Relaxed surfaces of Be3Cd2SSe4 (Cmc21)

Miller indices refer to the conventional cell with roughly a = 19.2 Å, b = 6.7 Å, c = 6.3 Å. A slab's termination, or an adsorbate's site, needn't be the most stable one. Unless it was free, the lattice is the bulk crystal's, which may come from another functional.

A (100) slab (12 Be, 8 Cd, 4 S and 16 Se atoms), relaxed in r2SCAN+rVV10 with the first 16 atoms held:
40
Lattice="6.278 0 0 0 6.7354 0 0 0 31.6919" pbc="T T F"
Se 4.179 0.945 12.655
Se 1.04 5.791 12.655
Be 0.144 1.103 12.903
Be 3.283 5.632 12.903
Cd 3.268 2.166 14.797
Cd 0.129 4.569 14.797
Se 0.645 1.988 14.903
Se 3.784 4.747 14.903
S 4.161 0.89 16.789
Be 6.276 0.924 16.789
S 1.022 5.846 16.789
Be 3.137 5.812 16.789
Se 0.645 1.988 18.674
Se 3.784 4.747 18.674
Cd 3.268 2.166 18.78
Cd 0.129 4.569 18.78
S 1.048 2.486 7.035
S 4.187 4.249 7.035
Be 2.978 2.744 7.586
Be 6.117 3.992 7.586
Cd 0.172 1.237 9.049
Cd 3.311 5.498 9.049
Se 3.793 1.374 9.098
Se 0.654 5.362 9.098
Be 3.279 2.268 11.099
Be 0.14 4.468 11.099
Se 1.026 2.405 11.292
Se 4.165 4.33 11.292
Be 0.141 1.104 20.669
Be 3.28 5.631 20.669
Se 4.166 0.959 20.93
Se 1.027 5.776 20.93
Se 1.012 2.402 22.284
Se 4.151 4.333 22.284
Be 3.271 2.263 22.579
Be 0.132 4.472 22.579
Cd 6.098 0.862 24.05
Cd 2.959 5.874 24.05
Se 3.687 1.552 24.631
Se 0.548 5.184 24.631

A (100) slab (12 Be, 8 Cd, 4 S and 16 Se atoms), relaxed in r2SCAN+rVV10:
40
Lattice="6.278 0 0 0 6.7354 0 0 0 32.2453" pbc="T T F"
Se 1.086 2.415 7.103
Se 4.225 4.32 7.103
Be 3.082 2.671 7.846
Be 6.221 4.065 7.846
Cd 0.17 1.227 9.237
Cd 3.308 5.508 9.237
Se 3.813 1.364 9.445
Se 0.674 5.371 9.445
Be 3.154 2.447 11.342
S 1.036 2.47 11.303
Be 0.015 4.289 11.342
S 4.175 4.265 11.303
Se 3.8 1.383 13.217
Se 0.661 5.352 13.217
Cd 0.147 1.202 13.297
Cd 3.286 5.534 13.297
Be 3.292 2.269 15.216
Be 0.153 4.466 15.216
Se 1.048 2.417 15.451
Se 4.187 4.318 15.451
Se 4.187 0.95 16.795
Se 1.048 5.785 16.795
Be 0.153 1.098 17.03
Be 3.292 5.637 17.03
Cd 3.286 2.166 18.948
Cd 0.147 4.569 18.948
Se 0.661 1.984 19.029
Se 3.8 4.751 19.029
Be 0.015 0.921 20.903
S 4.175 0.898 20.942
S 1.036 5.838 20.942
Be 3.154 5.814 20.903
Se 0.674 2.003 22.8
Se 3.813 4.732 22.8
Cd 3.308 2.14 23.009
Cd 0.17 4.595 23.009
Be 6.221 0.697 24.399
Be 3.082 6.038 24.399
Se 4.225 0.952 25.142
Se 1.086 5.783 25.142

A (110) slab (12 Be, 8 Cd, 4 S and 16 Se atoms), relaxed in r2SCAN+rVV10 with the first 16 atoms held:
40
Lattice="6.278 0 0 0 10.1723 0 0 0 26.216" pbc="T T F"
Se 4.179 3.24 10.835
Be 0.144 3.526 10.902
Se 0.645 5.707 11.075
Cd 3.268 5.666 11.278
Cd 0.129 0.047 12.227
Se 3.784 0.006 12.43
Be 3.283 2.187 12.603
Se 1.04 2.473 12.67
Cd 0.129 6.461 13.546
Se 3.784 6.62 13.678
S 1.022 8.763 14.091
Be 3.137 8.752 14.059
Se 4.179 3.098 14.454
Be 0.144 2.917 14.685
Be 3.283 5.025 15.176
Se 1.04 4.844 15.407
Se 3.634 4.231 7.155
Cd 6.121 4.463 7.633
S 1.034 6.613 7.644
Se 4.167 0.81 8.02
Be 2.931 6.057 8.046
Be 3.348 2.718 8.768
Be 6.104 0.792 8.852
Se 1.037 2.591 9.042
S 4.146 7.094 9.329
Be 0.015 7.107 9.371
Se 0.653 9.232 9.847
Cd 3.293 9.446 9.907
S 4.156 9.366 15.771
Be 0.013 9.282 15.865
Se 0.645 1.302 16.169
Cd 3.272 1.503 16.378
Se 4.185 5.455 17.214
Cd 2.966 7.746 17.227
Be 0.221 5.81 17.323
Se 0.493 8.007 17.632
Cd 6.122 2.614 18.292
Be 2.975 4.089 18.456
Se 3.668 2.123 18.907
Se 1.041 4.733 19.09

A (310) slab (18 Be, 12 Cd, 6 S and 24 Se atoms), relaxed in r2SCAN+rVV10 with the first 25 atoms held:
60
Lattice="6.278 0 0 0 13.9357 0 0 0 28.1429" pbc="T T F"
Cd 0.129 6.412 11.475
Se 3.784 6.468 11.675
Be 3.283 12.188 11.829
Se 4.179 10.143 12.065
Se 1.04 12.132 12.118
Be 0.144 10.088 12.354
Se 0.645 1.871 12.508
Cd 3.268 1.927 12.707
Be 0.144 13.787 13.349
Se 4.179 13.502 13.419
Be 3.137 5.942 13.775
S 1.022 5.966 13.798
Cd 0.129 3.669 14.362
Se 3.784 3.871 14.408
Se 0.645 9.351 14.414
Cd 3.268 9.553 14.459
S 4.161 7.256 15.024
Be 6.276 7.281 15.047
Se 1.04 13.656 15.403
Be 3.283 13.371 15.473
Cd 0.129 11.295 16.115
Se 3.784 11.351 16.314
Be 3.283 3.135 16.468
Se 4.179 1.09 16.704
Se 1.04 3.079 16.757
Se 4.17 5.275 7.389
Se 1.021 7.304 7.397
Se 0.472 10.937 7.694
Be 3.116 7.079 7.785
Be 6.154 5.642 8.126
Cd 2.888 10.889 8.432
Be 0.194 8.963 8.653
Se 4.179 8.678 8.799
S 1.006 1.098 9.025
Be 2.893 0.928 9.603
Cd 0.218 12.71 9.619
Se 0.63 4.45 9.788
Cd 3.259 4.666 9.763
Se 3.828 12.91 9.787
S 4.139 2.351 10.326
Be 0.009 2.31 10.352
Se 1.035 8.778 10.769
Be 3.275 8.49 10.868
Be 0.141 1.048 16.962
Se 0.655 6.738 17.128
Cd 3.277 6.932 17.391
Se 4.162 4.491 18.045
Be 0.178 4.727 18.037
Be 3.215 10.79 18.492
S 1.017 10.871 18.521
Cd 6.094 8.688 18.617
Se 0.669 0.342 19.028
Cd 3.34 0.426 19.174
Se 3.64 8.721 19.23
Be 6.043 12.31 19.219
Be 2.97 3.82 19.767
S 4.164 12.09 19.795
Se 1.029 4.69 20.075
Cd 6.049 2.472 20.323
Se 3.612 2.261 21.068

A (530) slab (36 Be, 24 Cd, 12 S and 48 Se atoms), relaxed in r2SCAN+rVV10:
120
Lattice="6.278 0 0 0 33.3577 0 0 0 24.674" pbc="T T F"
Se 4.239 2.386 7.125
S 4.206 8.697 7.121
Se 0.59 11.005 7.111
Se 0.574 17.693 7.087
Se 4.242 15.114 7.453
Se 1.08 24.838 7.49
Se 3.695 28.798 7.529
S 1.085 31.248 7.533
Se 3.682 22.188 7.564
Se 1.097 4.317 7.7
Be 6.043 9.12 7.733
Cd 3.061 10.777 7.738
Cd 3.019 17.34 7.805
Be 6.215 2.523 7.953
Be 3.201 4.005 8.038
Be 6.192 15.856 7.956
Cd 6.161 22.632 7.962
Be 3.044 24.195 8.035
Cd 6.192 29.12 7.972
Be 2.982 30.771 8.024
Se 0.705 7.694 9.122
S 4.2 32.049 9.062
Be 0.071 32.094 9.124
Se 0.679 0.927 9.245
Cd 3.315 1.074 9.187
Se 4.219 25.649 9.177
Cd 3.342 7.72 9.258
Be 0.225 5.485 9.373
Cd 0.191 12.268 9.362
Be 3.392 14.507 9.403
Cd 0.182 18.828 9.427
Be 0.223 25.541 9.409
Be 3.307 27.707 9.42
Se 4.239 5.258 9.474
Se 1.095 14.763 9.457
Be 3.182 21.221 9.53
Se 3.834 19.033 9.637
Se 3.849 12.319 9.696
S 1.054 21.202 9.664
Se 1.065 27.587 9.763
Se 4.231 15.718 11.115
S 4.214 22.095 11.144
Se 0.696 31.017 11.06
Se 0.703 24.279 11.241
Be 0.058 22.094 11.268
Se 4.21 28.566 11.329
Cd 3.336 31.054 11.273
Cd 0.173 2.353 11.441
Be 3.334 4.519 11.394
Se 1.091 4.814 11.352
Cd 0.188 8.891 11.434
Be 0.202 15.588 11.376
Be 3.337 17.76 11.43
Cd 3.334 24.458 11.369
Be 0.185 28.836 11.405
Se 3.819 2.318 11.524
Se 3.836 9.048 11.517
S 1.069 11.26 11.535
Be 3.189 11.223 11.558
Se 1.083 17.639 11.623
Se 4.222 5.733 13.051
Be 0.05 12.149 13.116
S 4.208 12.112 13.139
Se 0.68 21.054 13.15
Be 0.198 5.611 13.244
Se 0.697 14.324 13.157
Cd 3.327 14.481 13.24
Cd 3.312 21.018 13.233
Be 3.341 7.784 13.298
Se 4.23 18.558 13.322
Be 0.195 18.853 13.279
Be 3.324 27.893 13.269
Se 1.071 28.164 13.345
Cd 0.195 32.271 13.305
Be 3.197 1.278 13.406
Cd 0.197 25.675 13.401
Se 3.842 32.451 13.433
S 1.075 1.276 13.53
Se 1.092 7.654 13.559
Se 3.835 25.713 13.614
Se 4.204 29.142 14.911
S 4.193 2.17 15.009
Se 0.695 4.339 15.037
Se 0.71 11.053 14.978
Be 0.043 2.151 15.144
Cd 3.321 4.544 15.247
Se 4.234 8.609 15.217
Se 1.1 18.113 15.2
Be 0.253 8.865 15.271
Cd 3.33 11.103 15.312
Be 3.364 17.887 15.301
Be 0.168 29.023 15.254
Be 3.362 31.188 15.265
Cd 0.203 15.652 15.416
Se 3.818 22.445 15.429
Cd 0.177 22.297 15.487
Se 1.08 31.08 15.497
Se 3.844 15.677 15.552
Be 3.21 24.635 15.55
S 1.061 24.681 15.611
Be 0.062 19.367 16.636
Be 6.121 25.958 16.65
Be 6.183 32.535 16.639
Cd 3.022 0.74 16.712
Be 3.053 7.516 16.718
Be 3.076 20.849 16.721
Cd 3.053 27.609 16.702
Cd 6.158 6.031 16.869
Cd 6.2 12.595 16.936
Be 2.904 14.252 16.941
Se 4.236 19.055 16.973
Se 0.543 1.183 17.11
S 4.224 25.482 17.141
Se 0.556 27.932 17.145
Se 1.103 8.258 17.221
Se 4.219 31.891 17.184
Se 1.1 20.986 17.549
Se 3.713 5.678 17.587
Se 3.729 12.367 17.563
S 1.067 14.675 17.553

A (510) slab (24 Be, 16 Cd, 8 S and 32 Se atoms), relaxed in r2SCAN+rVV10:
80
Lattice="6.278 0 0 0 19.3821 0 0 0 25.8331" pbc="T T F"
Se 0.513 5.483 7.048
Se 0.5 13.266 7.085
Se 1.026 17.722 7.1
S 1.046 9.813 7.312
Se 1.032 1.911 7.604
Cd 2.942 13.425 7.687
Cd 2.921 5.633 7.802
Be 2.979 17.565 7.848
Be 2.918 9.764 7.939
Be 3.09 1.818 8.017
Se 4.21 19.349 8.114
Be 0.097 11.403 8.25
S 4.174 11.333 8.25
Cd 0.229 15.562 8.315
Cd 0.242 7.707 8.426
Be 0.258 19.363 8.379
Be 0.233 3.795 8.463
Se 3.858 7.922 8.639
Se 3.851 15.703 8.591
Se 4.214 3.554 8.681
Se 0.686 11.371 10.48
Se 1.081 4.165 10.557
Se 0.693 19.13 10.6
Be 3.318 3.912 10.734
Cd 3.32 11.474 10.703
Cd 3.318 19.33 10.66
Be 3.316 7.708 10.817
Be 3.173 15.65 10.775
S 1.066 15.686 10.751
Se 1.068 7.727 10.997
Se 4.221 5.796 11.54
S 4.217 17.212 11.674
Be 0.061 17.256 11.668
Cd 0.195 2.03 11.789
Be 0.196 5.824 11.778
Be 0.2 9.624 11.805
Cd 0.187 13.577 11.816
Se 3.836 13.779 11.859
Se 3.846 2.142 11.995
Se 4.229 9.385 11.994
Se 1.09 9.997 13.839
Se 0.707 17.24 13.838
Se 0.697 5.603 13.974
Cd 3.326 5.805 14.017
Be 3.339 9.758 14.028
Cd 3.334 17.352 14.044
Be 3.335 13.558 14.055
Be 3.2 2.126 14.165
S 1.078 2.17 14.159
Se 1.082 13.586 14.293
Se 4.207 11.655 14.837
Be 0.177 11.674 15.016
Be 0.034 3.732 15.058
S 4.205 3.697 15.082
Cd 0.181 7.908 15.131
Be 0.179 15.47 15.099
Cd 0.179 0.053 15.173
Se 3.832 0.252 15.234
Se 4.22 15.218 15.276
Se 3.825 8.011 15.353
Se 0.712 3.679 17.242
Se 0.719 11.46 17.195
Se 1.075 15.828 17.152
Cd 3.381 11.675 17.407
Be 3.372 15.587 17.37
Be 3.397 0.019 17.455
Cd 3.368 3.82 17.518
S 1.035 8.05 17.583
Be 3.236 7.979 17.583
Se 1.071 0.033 17.719
Be 6.229 17.564 17.816
Be 6.057 9.618 17.894
Be 6.118 1.817 17.985
Cd 6.06 13.749 18.031
Cd 6.081 5.957 18.146
Se 4.171 17.471 18.229
S 4.185 9.569 18.521
Se 4.165 1.66 18.733
Se 3.639 6.116 18.748
Se 3.652 13.9 18.785
